Relaxed structures: Rb2HOCl

In Rb2HOCl, every Rb atom was replaced by Na or Cs. Each began in the structure of Rb2HOCl, and the atoms and the lattice relaxed within its symmetry.

Rb2HOCl (P21/m), relaxed in r2SCAN+D3(BJ)-ATM:
{"group": "P2_1/m", "cell": {"a": 6.568, "b": 4.424, "c": 8.554, "beta": 107.83}, "sites": [["Cl", "2e", 0.318, 0.25, 0.6962], ["H", "2e", 0.3546, 0.25, 0.2155], ["O", "2e", 0.2007, 0.25, 0.1735], ["Rb", "2e", 0.2134, 0.75, 0.3926], ["Rb", "2e", 0.2261, 0.75, 0.9593]]}

Na2HOCl (P21/m), relaxed in PBEsol:
{"group": "P2_1/m", "cell": {"a": 5.94, "b": 3.631, "c": 7.247, "beta": 106.06}, "sites": [["Cl", "2e", 0.3002, 0.25, 0.691], ["H", "2e", 0.369, 0.25, 0.2144], ["Na", "2e", 0.1938, 0.75, 0.9555], ["Na", "2e", 0.2007, 0.75, 0.3822], ["O", "2e", 0.1979, 0.25, 0.1706]]}

Na2HOCl (P21/m), relaxed in r2SCAN+D3(BJ)-ATM:
{"group": "P2_1/m", "cell": {"a": 5.759, "b": 3.617, "c": 7.225, "beta": 102.0}, "sites": [["Cl", "2e", 0.2914, 0.25, 0.67], ["H", "2e", 0.3727, 0.25, 0.2018], ["Na", "2e", 0.1913, 0.75, 0.9394], ["Na", "2e", 0.2092, 0.75, 0.3707], ["O", "2e", 0.2038, 0.25, 0.1532]]}

Cs2HOCl (P21/m), relaxed in r2SCAN+D3(BJ)-ATM:
{"group": "P2_1/m", "cell": {"a": 6.885, "b": 4.686, "c": 9.117, "beta": 108.27}, "sites": [["Cl", "2e", 0.323, 0.25, 0.6967], ["Cs", "2e", 0.2134, 0.75, 0.394], ["Cs", "2e", 0.2299, 0.75, 0.9578], ["H", "2e", 0.3488, 0.25, 0.2129], ["O", "2e", 0.2013, 0.25, 0.1734]]}

Cs2HOCl (P21/m), held on the lattice of Rb2HOCl, relaxed in r2SCAN:
{"group": "P2_1/m", "cell": {"a": 6.634, "b": 4.448, "c": 8.603, "beta": 107.67}, "sites": [["Cl", "2e", 0.3493, 0.25, 0.6935], ["Cs", "2e", 0.1874, 0.75, 0.3918], ["Cs", "2e", 0.2344, 0.75, 0.9509], ["H", "2e", 0.3604, 0.25, 0.2211], ["O", "2e", 0.209, 0.25, 0.1722]]}

Cs2HOCl (P21/m), held on the lattice of Rb2HOCl, relaxed in PBEsol:
{"group": "P2_1/m", "cell": {"a": 6.591, "b": 4.381, "c": 8.555, "beta": 107.75}, "sites": [["Cl", "2e", 0.3511, 0.25, 0.6947], ["Cs", "2e", 0.1873, 0.75, 0.3927], ["Cs", "2e", 0.2338, 0.75, 0.9515], ["H", "2e", 0.3612, 0.25, 0.2215], ["O", "2e", 0.2066, 0.25, 0.1729]]}

Cs2HOCl (P21/m), held on the lattice of Rb2HOCl, relaxed in r2SCAN+D3(BJ)-ATM:
{"group": "P2_1/m", "cell": {"a": 6.569, "b": 4.424, "c": 8.556, "beta": 107.84}, "sites": [["Cl", "2e", 0.351, 0.25, 0.6924], ["Cs", "2e", 0.1851, 0.75, 0.3909], ["Cs", "2e", 0.235, 0.75, 0.9497], ["H", "2e", 0.3646, 0.25, 0.2225], ["O", "2e", 0.2118, 0.25, 0.1717]]}
